Relaxed structures from a DFT study of the gas-phase protolysis ScCl3 + CH3CH(CH3)OH → Sc(CH3CH(CH3)O)Cl2 + HCl

They can include metastable forms and fragments. Learned potentials proposed many of the starting structures.

A free molecule (3 C, 2 Cl, 7 H, 1 O and 1 Sc atoms, singlet), relaxed in ωB97X-D3(BJ):
14
pbc="F F F"
Sc 1.824 1.811 0.72
C 0.024 -1.688 0.079
H -0.625 -2.458 -0.366
H -0.206 -1.621 1.155
H 1.071 -2.007 -0.034
C -0.202 -0.339 -0.594
H 0.037 -0.429 -1.669
C -1.631 0.168 -0.443
H -1.89 0.268 0.624
H -2.343 -0.532 -0.908
H -1.746 1.152 -0.923
O 0.696 0.614 -0.05
Cl 1.166 4.018 0.843
Cl 3.826 1.043 1.566

The reactants' complex (3 C, 3 Cl, 8 H, 1 O and 1 Sc atoms, singlet), relaxed in ωB97X-D3(BJ):
16
pbc="F F F"
Sc 1.431 -0.053 1.865
Cl 0.922 1.858 3.026
Cl 0.133 -1.89 2.35
Cl 3.65 -0.485 1.428
C -0.576 -1.025 -1.447
H -0.66 -1.753 -0.625
H -1.53 -1 -1.995
H 0.205 -1.364 -2.146
C -0.265 0.356 -0.898
H -0.137 1.085 -1.715
C -1.285 0.872 0.1
H -0.982 1.846 0.511
H -1.421 0.157 0.927
H -2.257 0.992 -0.4
O 1.024 0.322 -0.193
H 1.749 0.082 -0.787
